Relaxed surfaces of Th3AsN3 (R3m)

Miller indices refer to the conventional cell with roughly a = 4.0 Å, c = 29.1 Å. A slab's termination, or an adsorbate's site, needn't be the most stable one. Unless it was free, the lattice is the bulk crystal's, which may come from another functional.

A (11-20) slab (6 As, 18 N and 18 Th atoms), relaxed in r2SCAN+rVV10:
42
Lattice="6.9044 0 0 2.3015 9.8603 0 0 0 25.5857" pbc="T T F"
As 4.667 7.958 7.562
Th 2.264 2.924 7.865
N 7.007 3.304 7.859
N 2.195 5.083 7.892
Th 6.896 5.665 7.873
Th 9.17 9.745 8.001
N 5.002 0.888 8.548
N 1.088 0.835 9.746
N 5.758 5.182 9.739
Th 3.438 5.827 9.721
As 8.035 7.771 9.742
Th 5.734 2.786 9.774
N 3.369 3.27 9.767
Th 5.733 9.68 9.753
Th 2.282 2.846 11.802
N 6.893 3.289 11.804
N 2.308 5.157 11.774
Th 6.896 5.773 11.808
As 4.567 7.839 11.81
Th 9.147 9.749 11.839
N 4.577 0.845 11.914
N 1.125 0.845 13.672
Th 5.695 9.749 13.746
Th 5.734 2.846 13.783
N 3.441 3.289 13.782
N 5.76 5.157 13.812
Th 3.444 5.773 13.778
As 8.02 7.839 13.776
N 4.54 0.835 15.84
Th 2.281 2.786 15.812
N 6.821 3.27 15.819
N 2.306 5.182 15.847
As 4.583 7.771 15.844
Th 2.281 9.68 15.832
Th 6.891 5.827 15.865
N 1.55 0.888 17.037
Th 5.718 9.745 17.585
Th 5.717 2.924 17.721
N 3.555 3.304 17.726
N 5.647 5.083 17.694
Th 3.444 5.665 17.713
As 8.119 7.958 18.024

A (11-20) slab (9 As, 27 N and 27 Th atoms), relaxed in r2SCAN+rVV10 with the first 21 atoms held:
63
Lattice="6.9044 0 0 2.3015 9.8603 0 0 0 31.5651" pbc="T T F"
N 1.151 0.849 13.789
Th 5.754 2.829 13.789
N 3.452 3.249 13.789
N 5.754 5.139 13.789
Th 3.452 5.789 13.789
As 8.055 7.861 13.789
Th 5.754 9.758 13.789
N 4.603 0.849 15.783
Th 2.301 2.829 15.783
N 6.904 3.249 15.783
N 2.301 5.139 15.783
Th 6.904 5.789 15.783
As 4.603 7.861 15.783
Th 2.301 9.758 15.783
N 1.151 0.849 17.776
Th 5.754 2.829 17.776
N 3.452 3.249 17.776
N 5.754 5.139 17.776
Th 3.452 5.789 17.776
As 8.055 7.861 17.776
Th 5.754 9.758 17.776
As 4.717 7.965 7.569
Th 2.314 2.941 7.856
N 7.057 3.316 7.865
N 2.241 5.1 7.892
Th 6.941 5.676 7.881
Th 2.314 9.749 8.009
N 5.05 0.894 8.543
N 5.803 5.187 9.748
Th 3.483 5.839 9.727
N 1.123 0.84 9.765
Th 5.777 2.785 9.778
N 3.413 3.279 9.762
As 8.081 7.782 9.762
Th 5.785 9.691 9.767
Th 2.32 2.854 11.789
N 6.939 3.279 11.812
N 2.336 5.158 11.771
Th 6.923 5.773 11.806
As 4.605 7.852 11.808
Th 2.289 9.762 11.843
N 4.656 0.852 11.889
N 4.656 0.852 19.676
Th 2.289 9.762 19.722
Th 2.32 2.854 19.776
N 6.939 3.279 19.753
N 2.336 5.158 19.794
Th 6.923 5.773 19.759
As 4.605 7.852 19.757
N 1.123 0.84 21.8
Th 5.777 2.785 21.787
N 3.413 3.279 21.803
N 5.803 5.187 21.817
Th 3.483 5.839 21.838
As 8.081 7.782 21.804
Th 5.785 9.691 21.798
N 5.05 0.894 23.023
Th 2.314 9.749 23.556
Th 2.314 2.941 23.709
N 7.057 3.316 23.7
N 2.241 5.1 23.673
Th 6.941 5.676 23.684
As 4.717 7.965 23.996
